Relaxed point defects in ScAuMg2O4 (P-3m1)

Each is one defect in a periodic cell, named by the atoms that it adds and removes. Nearby atoms may have rearranged, and its site needn't be the most stable one. Unless it was free, the lattice is the bulk crystal's, which may come from another functional.

Sc in place of one O atom (Au9Mg18O35Sc10, charge +1), loosely relaxed in r2SCAN:
72
Lattice="9.7488 0 0 4.8744 8.4427 0 0 0 11.1787" pbc="T T T"
Sc 6.493 0.007 0.009
Sc 8.105 2.813 0.036
Sc 9.727 5.634 0.083
O 4.889 4.701 0.846
O 6.492 7.513 0.863
O 3.23 1.866 1.034
O 8.076 4.711 1.032
O 6.481 1.847 1.071
O 9.771 1.847 1.071
O 11.408 4.69 1.09
O 9.742 7.546 1.065
O 13.004 7.523 1.121
Mg 4.835 4.728 2.709
Mg 6.527 7.752 2.724
Mg 9.745 2.241 2.927
Mg 3.262 1.98 2.97
Mg 6.468 1.965 2.995
Mg 7.991 4.892 2.998
Mg 11.421 4.852 3.012
Mg 9.72 7.6 2.983
Mg 12.931 7.659 3.026
O 6.249 5.922 3.34
O 3.223 0.099 3.493
O 4.865 2.961 3.488
O 8.057 2.974 3.506
O 11.431 2.978 3.532
O 9.743 5.719 3.512
O 6.437 0.1 3.564
O 3.397 5.765 3.682
Au 9.721 0.479 4.877
Sc 5.301 6.404 4.976
Au 8.043 8.414 5.545
Au 6.455 0.022 5.61
Au 8.141 2.676 5.56
Au 1.632 2.814 5.582
Au 4.881 2.924 5.556
Au 9.854 5.691 5.584
Au 12.735 5.487 5.747
Au 7.233 5.156 5.981
O 4.866 8.258 7.373
O 1.594 2.716 7.619
O 8.16 2.68 7.624
O 4.872 2.772 7.611
O 9.778 5.569 7.649
O 8.109 8.381 7.594
O 11.367 8.382 7.65
O 12.917 5.527 7.763
Mg 1.547 0.805 8.091
Mg 8.186 0.796 8.145
Mg 4.862 0.892 8.157
Mg 3.226 3.627 8.213
Mg 6.516 3.654 8.228
Mg 9.745 3.686 8.22
Mg 4.826 6.505 8.233
Mg 8.127 6.519 8.22
Mg 11.33 6.54 8.282
O 6.469 5.575 8.529
O 4.879 0.93 10.106
O 8.119 0.926 10.119
O 1.595 0.958 10.059
O 3.215 3.723 10.133
O 4.691 6.667 10.14
O 6.521 3.554 10.163
O 9.74 3.755 10.171
O 8.284 6.622 10.151
O 11.351 6.576 10.201
Sc 6.485 5.621 10.765
Sc 3.258 0.006 11.115
Sc 9.725 0.013 11.132
Sc 1.628 2.804 11.149
Sc 4.873 2.78 11.152
Sc 12.969 5.634 11.152

Sc in place of one O atom (Au9Mg18O35Sc10, charge +3), loosely relaxed in r2SCAN:
72
Lattice="9.7488 0 0 4.8744 8.4427 0 0 0 11.1787" pbc="T T T"
Sc 4.878 2.722 0.026
Sc 3.251 5.532 0.049
Sc 4.881 8.377 0.021
Sc 6.503 5.535 0.056
O 3.233 1.797 1.011
O 6.521 1.798 1.018
O 9.751 1.834 0.961
O 9.755 7.438 1.036
O 4.873 4.609 1.098
O 6.508 7.433 1.06
O 12.995 7.427 1.053
O 8.239 4.518 1.154
O 11.267 4.517 1.152
Mg 9.749 3.21 2.291
Mg 12.972 7.7 2.925
Mg 3.218 1.988 2.963
Mg 6.547 2 2.969
Mg 4.88 4.766 3.03
Mg 9.764 7.614 2.973
Mg 6.561 7.68 2.952
Mg 8.011 4.967 3.072
Mg 11.508 4.967 3.065
O 3.294 0.114 3.545
O 4.878 2.891 3.536
O 11.366 3.047 3.503
O 8.142 3.055 3.509
O 9.761 5.714 3.522
O 6.496 0.116 3.557
O 6.401 5.851 3.641
O 13.113 5.865 3.67
Au 9.795 0.954 4.01
Au 4.885 2.782 5.58
Au 8.123 2.873 5.558
Au 11.371 2.861 5.555
Au 9.736 5.647 5.585
Au 8.104 8.433 5.588
Au 11.461 8.431 5.592
Au 3.145 5.437 5.687
Au 6.525 5.632 5.677
Sc 4.623 7.585 5.755
O 1.605 2.67 7.6
O 4.884 2.687 7.629
O 8.137 2.691 7.607
O 9.746 5.547 7.629
O 4.838 8.181 7.559
O 8.11 8.318 7.633
O 11.408 8.313 7.627
O 3.235 5.459 7.716
O 6.504 5.504 7.694
Mg 1.598 0.788 8.146
Mg 9.751 3.665 8.145
Mg 4.879 0.811 8.169
Mg 8.133 0.827 8.182
Mg 3.245 3.564 8.208
Mg 6.506 3.606 8.194
Mg 11.365 6.446 8.232
Mg 8.134 6.458 8.232
Mg 4.87 6.327 8.378
O 1.613 0.822 10.092
O 8.135 0.829 10.11
O 4.881 0.851 10.124
O 6.492 3.701 10.146
O 9.752 3.69 10.095
O 3.261 3.691 10.151
O 8.11 6.45 10.181
O 11.39 6.451 10.177
O 4.877 6.451 10.252
Sc 1.652 2.695 11.052
Sc 8.098 2.705 11.054
Sc 9.752 5.547 11.17
Sc 8.14 8.358 11.17
Sc 11.362 8.359 11.17

Sc in place of one O atom (Au9Mg18O35Sc10, charge +5), loosely relaxed in r2SCAN:
72
Lattice="9.7488 0 0 4.8744 8.4427 0 0 0 11.1787" pbc="T T T"
Sc 4.939 2.776 0.022
O 6.583 1.824 1.008
O 3.318 1.861 1.01
O 4.923 4.639 1.009
O 9.65 1.892 1.057
O 8.272 4.572 1.139
O 11.371 4.678 1.137
O 9.927 7.43 1.145
O 12.914 7.55 1.052
O 5.551 8.028 1.91
Mg 9.992 3.387 2.295
Mg 11.757 6.505 2.278
Sc 8.768 0.526 2.527
Mg 3.159 1.933 2.961
Mg 6.387 1.971 2.967
Mg 4.803 4.791 2.961
Mg 8.028 4.751 3.117
Mg 9.666 7.613 3.124
O 8.246 2.7 3.358
O 11.545 8.427 3.353
O 4.789 2.893 3.497
O 9.858 5.604 3.535
Mg 6.451 7.561 3.504
O 3.228 0.091 3.62
O 11.304 2.796 3.611
O 6.444 5.641 3.622
O 12.987 5.738 3.6
Mg 11.527 4.619 4.238
Au 8.218 2.707 5.44
Au 11.515 8.426 5.442
Au 9.507 0.152 5.489
Au 4.876 2.827 5.538
Au 1.574 2.461 5.662
Au 6.555 5.619 5.675
Au 9.65 5.701 5.654
Au 3.531 5.885 5.66
Au 8.186 8.438 5.676
O 8.191 2.758 7.507
O 11.453 8.407 7.51
O 4.946 2.772 7.577
O 1.688 2.698 7.698
O 3.382 5.63 7.692
O 6.602 5.591 7.708
O 9.777 5.606 7.685
O 4.964 8.389 7.723
O 8.209 8.373 7.711
Mg 4.965 0.904 8.106
Mg 8.205 0.887 8.115
Mg 3.326 3.707 8.1
Mg 6.573 3.691 8.103
Mg 9.803 3.692 8.131
Mg 11.449 6.542 8.128
Mg 1.702 0.834 8.255
Mg 5 6.549 8.257
Mg 8.182 6.534 8.32
O 4.915 0.896 10.105
O 8.188 0.895 10.087
O 3.309 3.719 10.097
O 6.554 3.732 10.104
O 9.819 3.713 10.117
O 11.436 6.516 10.114
O 5.022 6.532 10.249
O 1.728 0.825 10.251
O 8.107 6.576 10.323
Sc 1.745 2.772 11.03
Sc 3.349 5.555 11.035
Sc 8.163 2.755 11.059
Sc 9.814 5.583 11.145
Sc 4.925 8.414 11.091
Sc 11.437 8.428 11.054
Sc 3.464 0.04 11.177
Sc 6.57 5.42 11.174

Sc in place of one O atom (Au9Mg18O35Sc10, charge -1), loosely relaxed in r2SCAN:
72
Lattice="9.7488 0 0 4.8744 8.4427 0 0 0 11.1787" pbc="T T T"
O 9.752 2.153 0.394
O 8.352 4.573 0.402
O 11.149 4.572 0.4
O 3.202 1.921 0.867
O 6.547 1.922 0.864
O 9.748 7.468 0.864
O 4.876 4.723 1.07
O 6.483 7.512 1.067
O 13.021 7.511 1.063
Sc 9.753 3.76 1.686
Mg 3.138 1.964 2.829
Mg 6.609 1.965 2.824
Mg 9.75 7.401 2.822
O 8.313 2.947 2.997
O 11.183 2.946 3.001
Mg 4.87 4.71 2.991
O 9.75 5.433 2.981
Mg 6.498 7.541 2.986
Mg 13.003 7.536 2.981
O 3.286 0.041 3.383
O 6.471 0.042 3.363
O 4.874 2.799 3.398
O 9.748 0.034 3.556
O 6.482 5.667 3.566
O 13.003 5.662 3.56
Mg 9.744 1.97 3.942
Mg 8.161 4.703 3.879
Mg 11.326 4.695 3.902
Au 3.287 0.028 5.474
Au 6.488 0.026 5.451
Au 4.875 2.792 5.489
Au 3.336 5.718 5.633
Au 6.403 5.707 5.641
Au 4.869 8.352 5.626
Au 2.041 2.636 5.71
Au 7.71 2.716 5.723
Au 9.708 6.027 5.73
O 6.498 0.016 7.542
O 3.261 0.014 7.556
O 4.876 2.82 7.564
Mg 9.755 3.761 7.635
O 3.276 5.662 7.672
O 6.471 5.661 7.677
O 4.876 8.43 7.668
Mg 4.881 0.947 8.138
Mg 1.628 0.964 8.124
Mg 8.127 0.965 8.126
Mg 3.239 3.765 8.129
Mg 6.516 3.763 8.132
Mg 8.136 6.57 8.136
Mg 11.365 6.575 8.133
Mg 4.873 6.586 8.283
O 8.242 2.891 8.533
O 11.267 2.891 8.526
O 9.752 5.509 8.535
O 1.657 0.715 10.054
O 8.093 0.714 10.055
O 4.877 0.955 10.075
O 3.471 3.865 10.056
O 6.281 3.863 10.059
O 7.934 6.723 10.062
O 11.566 6.726 10.061
O 4.876 6.58 10.19
Sc 1.813 2.722 10.614
Sc 7.942 2.723 10.619
Sc 9.752 5.859 10.626
Sc 9.751 0.017 11.149
Sc 3.233 0.006 11.167
Sc 6.521 0.004 11.173
Sc 4.875 2.849 11.164
Sc 6.503 5.642 11.154
Sc 12.997 5.641 11.153

Sc in place of one O atom (Au9Mg18O35Sc10, charge +2, atomic moments summing to 0.6 μB), loosely relaxed in r2SCAN:
72
Lattice="9.7488 0 0 4.8744 8.4427 0 0 0 11.1787" pbc="T T T"
Sc 4.876 2.728 0.024
Sc 4.878 8.383 0.033
Sc 3.249 5.536 0.054
Sc 6.503 5.54 0.063
O 9.753 1.853 0.948
O 3.229 1.812 1.013
O 6.521 1.812 1.016
O 9.75 7.437 1.037
O 8.238 4.525 1.146
O 11.266 4.526 1.144
O 4.872 4.607 1.09
O 6.513 7.437 1.063
O 12.986 7.43 1.053
Mg 9.753 3.205 2.296
Mg 12.956 7.653 2.949
Mg 3.21 1.964 2.974
Mg 6.548 1.966 2.976
Mg 4.88 4.728 3.033
Mg 6.554 7.634 2.975
Mg 9.751 7.596 2.986
Mg 8.008 4.936 3.077
Mg 11.502 4.947 3.069
O 3.283 0.092 3.539
O 6.476 0.088 3.535
O 4.879 2.853 3.521
O 8.142 3.033 3.499
O 11.37 3.04 3.496
O 9.754 5.69 3.513
O 3.36 5.814 3.628
O 6.402 5.798 3.61
Au 9.771 0.949 3.858
Au 4.886 2.755 5.577
Au 8.131 2.842 5.557
Au 11.362 2.842 5.553
Au 9.744 5.636 5.584
Au 8.092 8.419 5.6
Au 11.432 8.415 5.602
Au 3.221 5.515 5.669
Au 6.513 5.617 5.67
Sc 4.745 7.756 5.765
O 1.613 2.682 7.612
O 4.88 2.697 7.64
O 8.133 2.684 7.619
O 9.747 5.543 7.635
O 4.851 8.224 7.649
O 3.254 5.491 7.711
O 6.5 5.506 7.714
O 8.116 8.326 7.661
O 11.369 8.318 7.67
Mg 9.748 3.66 8.135
Mg 1.61 0.799 8.159
Mg 4.869 0.823 8.172
Mg 8.112 0.813 8.182
Mg 3.25 3.595 8.187
Mg 6.504 3.613 8.182
Mg 8.131 6.463 8.222
Mg 11.367 6.454 8.223
Mg 4.881 6.358 8.383
O 1.617 0.828 10.109
O 8.13 0.832 10.121
O 4.874 0.863 10.136
O 3.26 3.702 10.142
O 6.493 3.706 10.144
O 9.751 3.701 10.087
O 8.108 6.458 10.182
O 11.39 6.457 10.178
O 4.877 6.459 10.266
Sc 1.651 2.705 11.045
Sc 8.1 2.709 11.051
Sc 9.75 5.553 11.163
Sc 8.137 8.37 11.176
Sc 11.36 8.371 11.175

Sc in place of one O atom (Au9Mg18O35Sc10, charge +4, atomic moments summing to 0.7 μB), loosely relaxed in r2SCAN:
72
Lattice="9.7488 0 0 4.8744 8.4427 0 0 0 11.1787" pbc="T T T"
Sc 3.444 0.05 0.015
Sc 4.927 2.784 0.024
Sc 6.552 5.436 0.011
O 6.563 1.839 1.002
O 3.306 1.874 1.014
O 4.907 4.646 1.014
O 9.667 1.9 1.057
O 8.264 4.58 1.143
O 11.363 4.688 1.123
O 9.918 7.436 1.148
O 12.925 7.544 1.055
O 5.622 7.997 1.821
Mg 10.006 3.393 2.302
Mg 11.776 6.499 2.289
Sc 8.85 0.49 2.582
Mg 3.168 1.934 2.974
Mg 6.417 1.947 2.973
Mg 4.803 4.771 2.974
Mg 8.027 4.731 3.136
Mg 9.683 7.609 3.142
O 8.266 2.689 3.346
O 11.568 8.408 3.341
O 4.815 2.871 3.494
O 9.856 5.594 3.531
Mg 6.448 7.557 3.487
O 3.236 0.085 3.603
O 11.32 2.815 3.605
O 6.443 5.63 3.614
O 12.981 5.704 3.598
Mg 11.517 4.623 4.275
Au 9.632 0.071 5.36
Au 8.238 2.705 5.446
Au 11.528 8.407 5.443
Au 4.89 2.814 5.543
Au 3.313 0 5.668
Au 1.568 2.483 5.672
Au 6.539 5.607 5.678
Au 9.627 5.707 5.66
Au 3.516 5.858 5.671
O 8.185 2.77 7.521
O 11.443 8.409 7.521
O 4.945 2.774 7.594
O 1.679 2.716 7.718
O 3.366 5.629 7.715
O 6.588 5.598 7.719
O 9.76 5.619 7.703
O 4.949 8.4 7.702
O 8.198 8.385 7.711
Mg 4.959 0.903 8.108
Mg 8.203 0.891 8.089
Mg 3.321 3.71 8.097
Mg 6.57 3.699 8.108
Mg 9.793 3.704 8.132
Mg 11.438 6.548 8.128
Mg 1.681 0.841 8.233
Mg 4.985 6.568 8.237
Mg 8.163 6.548 8.323
O 4.902 0.896 10.117
O 8.169 0.909 10.083
O 3.302 3.723 10.097
O 6.549 3.747 10.116
O 9.807 3.723 10.121
O 11.425 6.526 10.119
O 1.726 0.836 10.236
O 5.011 6.531 10.237
O 8.093 6.586 10.331
Sc 1.731 2.774 11.025
Sc 3.339 5.562 11.028
Sc 8.157 2.757 11.073
Sc 9.803 5.592 11.148
Sc 4.918 8.42 11.076
Sc 11.437 8.436 11.07

Sc in place of one Mg atom (Au9Mg17O36Sc10, charge +1), loosely relaxed in r2SCAN:
72
Lattice="9.7488 0 0 4.8744 8.4427 0 0 0 11.1787" pbc="T T T"
O 3.25 1.88 1.034
O 6.501 1.881 1.034
O 4.876 4.691 1.03
O 8.122 4.689 1.035
O 11.378 4.687 1.036
O 6.496 7.504 1.034
O 9.75 7.504 1.046
O 13.005 7.504 1.035
O 9.751 1.878 1.095
Mg 3.296 1.872 2.978
Mg 6.449 1.874 2.978
Mg 4.873 4.696 2.987
Mg 8.103 4.74 2.979
Mg 11.392 4.737 2.98
Mg 6.527 7.475 2.979
Mg 9.75 7.506 3.006
Mg 12.971 7.475 2.98
Sc 9.746 1.884 3.081
O 3.244 0.007 3.52
O 6.507 0.009 3.52
O 4.872 2.833 3.536
O 1.687 2.852 3.529
O 8.058 2.855 3.529
O 3.26 5.629 3.534
O 6.486 5.629 3.535
O 9.748 5.62 3.521
O 4.875 8.38 3.529
Au 3.25 -0.001 5.588
Au 6.509 0.003 5.588
Au 1.652 2.82 5.608
Au 4.873 2.819 5.599
Au 8.098 2.827 5.607
Au 3.253 5.63 5.596
Au 6.494 5.63 5.598
Au 9.75 5.618 5.589
Au 4.88 8.422 5.608
O 9.752 5.62 7.649
O 8.126 8.44 7.648
O 11.38 8.441 7.648
O 1.627 2.808 7.656
O 4.877 2.809 7.655
O 8.126 2.81 7.656
O 3.251 5.626 7.653
O 6.502 5.626 7.655
O 4.878 8.442 7.656
Mg 1.632 0.932 8.189
Mg 4.878 0.931 8.175
Mg 8.125 0.933 8.188
Mg 9.752 3.749 8.187
Mg 3.256 3.751 8.173
Mg 6.498 3.751 8.175
Mg 4.877 6.56 8.174
Mg 8.13 6.563 8.175
Mg 11.374 6.564 8.175
O 1.615 0.946 10.148
O 4.876 0.937 10.136
O 8.137 0.946 10.148
O 9.75 3.739 10.147
O 3.249 3.753 10.13
O 6.502 3.751 10.131
O 4.875 6.57 10.131
O 8.127 6.567 10.136
O 11.374 6.568 10.135
Sc 1.653 2.83 11.148
Sc 8.099 2.83 11.148
Sc 4.876 8.414 11.147
Sc 4.874 2.813 11.168
Sc 3.249 5.628 11.169
Sc 6.501 5.629 11.168
Sc 9.751 5.633 11.171
Sc 8.13 8.441 11.17
Sc 11.371 8.44 11.171

Sc in place of one Au atom (Au8Mg18O36Sc10, charge +2), loosely relaxed in r2SCAN:
72
Lattice="9.7488 0 0 4.8744 8.4427 0 0 0 11.1787" pbc="T T T"
Sc 1.633 2.819 -0.001
Sc 8.124 2.821 0.002
Sc 6.506 5.622 0.001
Sc 9.752 5.628 0.013
O 3.256 1.877 1.036
O 6.497 1.878 1.035
O 9.753 1.872 1.035
O 4.877 4.685 1.038
O 6.499 7.506 1.032
O 13.003 7.503 1.026
O 8.122 4.687 1.059
O 11.383 4.686 1.058
O 9.752 7.512 1.057
Mg 9.751 1.884 2.949
Mg 6.506 7.506 2.943
Mg 12.988 7.501 2.933
Mg 3.256 1.882 2.978
Mg 6.495 1.885 2.975
Mg 4.878 4.687 2.979
Mg 8.126 4.695 3.004
Mg 11.375 4.692 3.003
Mg 9.748 7.512 3.002
O 3.227 0.005 3.549
O 6.526 0.008 3.549
O 4.876 2.816 3.543
O 1.618 2.797 3.553
O 8.133 2.797 3.551
O 3.264 5.649 3.553
O 9.752 5.635 3.551
O 6.49 5.651 3.552
O 14.619 8.44 3.622
Au 6.627 0.01 5.588
Au 1.592 2.734 5.589
Au 8.167 2.721 5.59
Au 4.881 2.807 5.585
Au 9.755 5.63 5.593
Au 3.299 5.709 5.589
Au 6.472 5.722 5.59
Au 8.024 8.431 5.589
Sc 14.56 8.393 5.588
O 1.615 2.792 7.625
O 4.88 2.808 7.627
O 8.14 2.793 7.628
O 3.264 5.644 7.623
O 6.498 5.644 7.628
O 9.754 5.626 7.635
O 4.873 8.435 7.554
O 8.104 8.434 7.629
O 11.406 8.44 7.627
Mg 1.632 0.934 8.228
Mg 4.878 0.93 8.175
Mg 8.124 0.942 8.243
Mg 3.253 3.745 8.172
Mg 6.505 3.747 8.177
Mg 9.753 3.755 8.2
Mg 4.883 6.551 8.238
Mg 8.136 6.56 8.203
Mg 11.373 6.561 8.199
O 1.623 0.937 10.143
O 4.877 0.93 10.119
O 3.247 3.755 10.117
O 6.508 3.756 10.122
O 9.752 3.756 10.142
O 4.877 6.566 10.146
O 8.131 6.563 10.144
O 11.373 6.563 10.139
O 8.13 0.938 10.151
Sc 3.259 0 11.177
Sc 4.876 2.813 11.164
Sc 3.248 5.619 11.176
Sc 4.879 8.441 11.177
Sc 11.367 8.441 11.176

Sc in place of one Au atom (Au8Mg18O36Sc10, charge +1, atomic moments summing to 0.6 μB), relaxed in r2SCAN:
72
Lattice="9.7488 0 0 4.8744 8.4427 0 0 0 11.1787" pbc="T T T"
Sc 0 0 0
Sc 3.247 5.622 0.002
Sc 6.506 5.62 0.005
Sc 9.752 5.625 0.009
Sc 8.135 8.442 0.001
O 3.254 1.882 1.035
O 6.5 1.879 1.033
O 9.754 1.876 1.027
O 4.874 4.686 1.04
O 6.501 7.505 1.03
O 9.753 7.503 1.046
O 13.001 7.502 1.03
O 8.124 4.685 1.051
O 11.382 4.685 1.056
Mg 9.75 1.884 2.949
Mg 3.261 1.881 2.984
Mg 6.496 1.882 2.983
Mg 4.878 4.694 2.988
Mg 8.124 4.694 3.003
Mg 11.375 4.694 3.007
Mg 6.513 7.514 2.96
Mg 9.75 7.51 3.002
Mg 12.986 7.516 2.954
O 3.248 0.009 3.52
O 6.504 0.007 3.518
O 1.622 2.802 3.54
O 4.879 2.823 3.532
O 8.134 2.805 3.531
O 6.494 5.647 3.534
O 9.75 5.63 3.538
O 13.009 5.65 3.544
O 9.749 0.004 3.578
Au 6.56 0.009 5.588
Au 1.586 2.745 5.588
Au 8.149 2.744 5.586
Au 4.875 2.809 5.586
Au 9.738 5.633 5.591
Au 6.464 5.701 5.591
Au 13.028 5.698 5.591
Sc 4.864 8.416 5.589
Au 8.057 8.433 5.589
O 1.624 2.79 7.635
O 4.883 2.81 7.639
O 8.139 2.794 7.642
O 3.263 5.637 7.638
O 6.498 5.635 7.647
O 9.753 5.617 7.644
O 4.882 8.432 7.601
O 8.126 8.433 7.659
O 11.383 8.432 7.659
Mg 1.642 0.924 8.222
Mg 4.881 0.931 8.175
Mg 8.12 0.927 8.215
Mg 3.256 3.744 8.172
Mg 6.509 3.745 8.174
Mg 9.755 3.746 8.19
Mg 4.883 6.553 8.236
Mg 8.136 6.559 8.194
Mg 11.371 6.559 8.192
O 1.627 0.936 10.149
O 4.878 0.937 10.131
O 8.128 0.937 10.144
O 3.248 3.756 10.123
O 6.507 3.755 10.126
O 9.753 3.754 10.138
O 8.128 6.561 10.145
O 11.374 6.558 10.141
O 4.878 6.564 10.155
Sc 1.631 2.819 11.175
Sc 4.879 2.814 11.168
Sc 8.124 2.817 11.174
Sc 11.371 8.441 11.175

Au in place of one O atom (Au10Mg18O35Sc9, charge +1), loosely relaxed in r2SCAN:
72
Lattice="9.7488 0 0 4.8744 8.4427 0 0 0 11.1787" pbc="T T T"
Sc 4.854 2.806 0.014
Sc 6.482 5.624 0.019
Sc 12.978 5.625 0.023
O 3.233 1.89 0.998
O 6.482 1.889 0.996
O 4.855 4.682 1.039
O 8.085 4.67 0.993
O 11.38 4.668 0.988
O 6.461 7.485 0.992
O 9.733 7.495 1.022
O 13.006 7.486 0.988
Au 9.738 1.857 1.604
Mg 3.207 1.875 2.957
Mg 6.494 1.879 2.955
Mg 4.852 4.691 2.997
Mg 8.105 4.67 2.953
Mg 11.345 4.663 2.952
Mg 6.463 7.525 2.953
Mg 9.729 7.497 2.987
Mg 12.997 7.527 2.951
O 3.221 0.001 3.493
O 6.49 0.003 3.487
O 4.85 2.802 3.492
O 6.488 5.639 3.486
O 9.728 5.607 3.487
O 12.961 5.639 3.473
O 1.652 2.836 3.666
O 8.043 2.845 3.669
O 4.856 8.4 3.665
Mg 9.717 1.892 4.136
Au 6.496 5.635 5.546
Au 9.736 5.614 5.55
Au 12.953 5.641 5.532
Au 4.855 2.801 5.555
Au 8.113 8.429 5.556
Au 11.364 8.432 5.551
Au 1.796 2.891 5.718
Au 7.908 2.909 5.721
Au 4.873 8.249 5.717
O 4.857 2.8 7.615
O 6.489 5.624 7.61
O 9.734 5.616 7.615
O 12.971 5.626 7.599
O 8.122 8.425 7.62
O 11.355 8.429 7.614
O 1.644 2.814 7.756
O 8.071 2.82 7.758
O 4.865 8.403 7.758
Mg 1.636 0.913 8.165
Mg 4.863 0.925 8.16
Mg 8.093 0.917 8.161
Mg 3.275 3.772 8.163
Mg 6.438 3.77 8.17
Mg 9.733 3.752 8.157
Mg 4.855 6.508 8.157
Mg 8.115 6.552 8.16
Mg 11.352 6.557 8.158
O 1.603 0.933 10.119
O 4.857 0.932 10.12
O 8.114 0.934 10.118
O 9.733 3.735 10.116
O 3.288 3.773 10.1
O 6.426 3.773 10.105
O 4.86 6.491 10.094
O 8.105 6.558 10.12
O 11.356 6.557 10.119
Sc 1.705 2.865 11
Sc 8.009 2.865 11.003
Sc 4.855 8.316 10.99
Sc 9.729 5.624 11.161
Sc 8.11 8.435 11.166
Sc 11.35 8.433 11.158

Au in place of one O atom (Au10Mg18O35Sc9, charge -1), loosely relaxed in r2SCAN:
72
Lattice="9.7488 0 0 4.8744 8.4427 0 0 0 11.1787" pbc="T T T"
Sc 4.881 2.822 0.018
Sc 3.273 5.643 0.032
Sc 6.515 0.014 0.051
O 6.504 7.512 0.844
O 9.762 1.875 0.869
O 8.155 4.711 1.019
O 11.364 4.713 1.019
O 9.747 7.478 1.013
O 13.046 7.536 1.02
O 3.267 1.885 1.056
O 6.487 1.918 1.077
O 4.903 4.673 1.06
Mg 6.798 7.415 2.713
Mg 9.858 2.07 2.762
Mg 11.477 4.801 2.949
Mg 9.905 7.481 2.936
Mg 3.281 1.872 3
Mg 6.542 1.9 3.014
Mg 4.942 4.704 2.996
Mg 8.209 4.684 2.968
Mg 13.165 7.6 3.017
O 1.719 2.962 3.446
O 6.577 0.02 3.495
O 4.911 2.831 3.539
O 8.201 2.818 3.476
O 6.596 5.623 3.455
O 9.817 5.632 3.503
O 3.348 5.692 3.499
O 8.328 8.417 3.453
Au 0.636 0.253 4.347
Au 11.371 2.849 5.507
Au 6.508 5.656 5.529
Au 8.15 8.414 5.517
Au 6.209 0.042 5.588
Au 4.869 2.822 5.598
Au 8.169 2.772 5.556
Au 3.255 5.474 5.581
Au 9.763 5.616 5.567
Au 13.63 8.073 6.125
O 8.065 2.803 7.627
O 11.313 2.776 7.572
O 6.438 5.627 7.601
O 9.706 5.605 7.625
O 8.029 8.43 7.581
O 4.812 2.803 7.66
O 12.918 5.528 7.676
O 11.169 8.437 7.698
Mg 1.532 0.911 8.137
Mg 9.701 3.723 8.142
Mg 8.074 6.553 8.127
Mg 4.734 0.947 8.229
Mg 7.997 0.928 8.237
Mg 3.176 3.693 8.212
Mg 6.444 3.751 8.156
Mg 4.794 6.55 8.183
Mg 11.333 6.555 8.175
O 9.688 0.007 8.62
O 1.811 1.05 10.09
O 6.497 3.751 10.11
O 9.76 3.771 10.086
O 4.866 6.376 10.141
O 8.15 6.564 10.072
O 11.402 6.588 10.133
O 4.879 0.961 10.159
O 7.938 1.036 10.176
O 3.262 3.755 10.151
Sc 0.011 0.011 10.77
Sc 3.273 0.025 11.132
Sc 1.659 2.825 11.147
Sc 6.505 5.611 11.127
Sc 9.764 5.635 11.113
Sc 8.112 2.832 11.156

Au in place of one O atom (Au10Mg18O35Sc9, charge -3), loosely relaxed in r2SCAN:
72
Lattice="9.7488 0 0 4.8744 8.4427 0 0 0 11.1787" pbc="T T T"
Sc 4.898 2.76 0.001
Sc 3.274 5.57 0.027
Sc 11.366 8.394 0.038
Sc 8.158 2.717 0.409
O 6.517 7.485 0.833
O 9.964 1.652 0.917
O 3.28 1.808 1.022
O 11.389 4.639 1.047
O 8.15 4.803 1.038
O 9.751 7.433 1.033
O 13.016 7.432 0.966
O 6.315 1.748 1.103
O 4.876 4.626 1.078
O 8.252 2.669 2.583
Mg 6.663 7.362 2.723
Mg 9.856 1.702 2.9
Mg 3.299 1.794 2.944
Mg 13.023 7.389 2.884
Mg 8.18 4.541 3.012
Mg 4.905 4.638 3.013
Mg 11.368 4.576 2.972
Mg 9.832 7.42 2.975
Mg 6.571 1.855 3.067
O 6.57 5.559 3.4
O 8.207 8.358 3.426
O 1.685 2.72 3.496
O 4.864 2.75 3.522
O 3.219 5.518 3.478
O 9.787 5.553 3.516
O 11.439 8.373 3.516
Au 5.091 8.038 4.52
Au 7.523 3.36 5.427
Au 12.985 5.615 5.538
Au 6.422 5.765 5.505
Au 8.131 8.403 5.497
Au 1.768 2.833 5.597
Au 4.793 2.776 5.611
Au 9.751 5.543 5.594
Au 11.453 8.414 5.605
Au 9.163 1.479 6.043
O 3.204 0 7.569
O 12.975 5.65 7.605
O 6.428 5.682 7.612
O 4.845 2.829 7.7
O 11.398 2.892 7.698
O 9.735 5.607 7.666
O 11.343 8.439 7.688
O 8.071 2.858 8.017
Mg 1.537 0.954 8.08
Mg 8.094 6.561 8.118
Mg 4.827 0.937 8.156
Mg 3.255 3.793 8.217
Mg 4.82 6.598 8.183
Mg 11.351 6.563 8.178
Mg 9.707 3.726 8.285
Mg 6.474 3.787 8.271
Mg 8.03 1.003 8.4
O 9.679 0.003 8.573
O 1.847 0.984 10.035
O 4.903 0.878 10.092
O 3.283 3.731 10.142
O 4.871 6.326 10.121
O 8.161 6.515 10.055
O 11.395 6.511 10.116
O 6.483 3.705 10.242
O 9.787 3.703 10.244
O 8.003 1.001 10.346
Sc 4.926 8.406 10.764
Sc 1.674 2.747 11.143
Sc 9.759 5.568 11.148
Sc 8.161 8.406 11.1
Sc 6.516 5.553 11.153
